Relaxed structures: Fm-3m Cs2PtCl6(111) on P-3m1 HfS2(0001)

1 cell of Cs2PtCl6(111) on 4 of HfS2(0001), with [01-1] along [11-20]; the film is strained by +1.1% and +1.1% in the plane and −0.4% along its normal. The learned potential PET-MAD placed the film on the substrate, for up to three pairs of terminations. DFT then relaxed up to 6 Å on each side of the interface, with the rest of the substrate held and the rest of the film rigid, and the same atoms of each slab alone.

The interface (24 Cl, 8 Cs, 16 Hf, 4 Pt and 32 S atoms), relaxed in r2SCAN+rVV10:
84
Lattice="7.2596 0 0 -3.6298 6.287 0 0 0 57.6" pbc="T T F"
S 1.813 1.04 6.838
S 5.443 1.04 6.838
S -0.002 4.183 6.838
S 3.628 4.183 6.838
Hf 1.81 3.13 8.274
Hf 5.439 3.13 8.274
Hf -0.005 6.273 8.274
Hf 3.624 6.273 8.274
S -0.003 2.088 9.709
S 3.626 2.088 9.709
S -1.818 5.232 9.709
S 1.812 5.232 9.709
S 1.815 1.048 12.72
S 5.445 1.048 12.72
S 0 4.191 12.72
S 3.63 4.191 12.72
Hf 0 0 14.155
Hf 3.63 0 14.155
Hf -1.815 3.143 14.155
Hf 1.815 3.143 14.155
S 0 2.096 15.591
S 3.63 2.096 15.591
S -1.815 5.239 15.591
S 1.815 5.239 15.591
S 1.815 1.048 18.605
S 5.445 1.048 18.605
S 0 4.191 18.605
S 3.63 4.191 18.605
Hf 0 0 20.041
Hf 3.63 0 20.041
Hf -1.815 3.143 20.041
Hf 1.815 3.143 20.041
S 0 2.096 21.477
S 3.63 2.096 21.477
S -1.815 5.239 21.477
S 1.815 5.239 21.477
S 1.826 1.066 24.482
S 5.453 1.066 24.482
S 0.01 4.212 24.483
S 3.639 4.211 24.48
Hf 0.01 0.021 25.919
Hf 3.64 0.019 25.923
Hf -1.804 3.162 25.919
Hf 1.823 3.162 25.92
S 0.01 2.115 27.368
S 3.64 2.115 27.356
S -1.805 5.259 27.356
S 1.824 5.259 27.356
Cl 1.99 0.997 30.461
Cl 5.311 0.997 30.459
Cs 3.651 4.229 30.469
Cl 0.02 4.408 30.462
Pt 3.651 0.039 31.797
Cl 3.651 1.95 33.154
Cs 0.022 2.137 33.248
Cl -1.633 5.372 33.155
Cl 1.675 5.372 33.154
Cs 3.655 0.041 36.183
Cl 0.027 0.222 36.288
Cl -1.636 3.094 36.288
Cl 1.682 3.094 36.287
Pt 0.024 2.137 37.633
Cl 1.68 1.178 38.979
Cl 5.63 1.179 38.983
Cl 0.023 4.052 38.979
Cs 3.654 4.231 39.086
Cs 0.025 2.137 42.019
Cl 3.657 2.318 42.124
Cl -1.948 5.189 42.124
Cl 1.994 5.19 42.125
Pt 3.654 4.233 43.47
Cl 2 3.275 44.819
Cl 5.31 3.273 44.815
Cl 3.653 6.148 44.816
Cs 3.654 0.04 44.923
Cs 3.655 4.237 47.86
Cl 2.002 0.999 47.99
Cl 5.309 0.997 47.987
Cl 0.023 4.421 47.993
Pt 3.655 0.045 49.348
Cl 3.657 1.962 50.691
Cs 0.031 2.142 50.729
Cl -1.633 5.376 50.693
Cl 1.68 5.37 50.693

The strained slab of Fm-3m Cs2PtCl6(111) alone (24 Cl, 8 Cs and 4 Pt atoms), relaxed in r2SCAN+rVV10:
36
Lattice="7.2596 0 0 -3.6298 6.287 0 0 0 33.6" pbc="T T F"
Cl 2.005 1.003 6.671
Cl 5.316 1.002 6.673
Cs 3.663 4.237 6.653
Cl 0.03 4.423 6.672
Pt 3.659 0.047 8.012
Cl 3.66 1.957 9.37
Cl -1.625 5.379 9.369
Cl 1.683 5.378 9.37
Cs 0.028 2.142 9.482
Cs 3.658 0.043 12.426
Cl 0.03 0.224 12.531
Cl -1.633 3.096 12.531
Cl 1.684 3.096 12.53
Pt 0.026 2.139 13.876
Cl 1.683 1.179 15.222
Cl 5.633 1.181 15.226
Cl 0.025 4.054 15.222
Cs 3.657 4.233 15.329
Cs 0.028 2.139 18.262
Cl 3.66 2.32 18.367
Cl -1.946 5.191 18.366
Cl 1.997 5.191 18.368
Pt 3.656 4.235 19.713
Cl 2.003 3.277 21.062
Cl 5.312 3.275 21.058
Cl 3.655 6.15 21.059
Cs 3.657 0.042 21.166
Cs 3.657 4.239 24.103
Cl 2.004 1.001 24.233
Cl 5.311 0.999 24.23
Cl 0.026 4.422 24.236
Pt 3.657 0.047 25.591
Cl 3.66 1.963 26.934
Cl -1.63 5.378 26.936
Cl 1.682 5.371 26.936
Cs 0.033 2.143 26.971
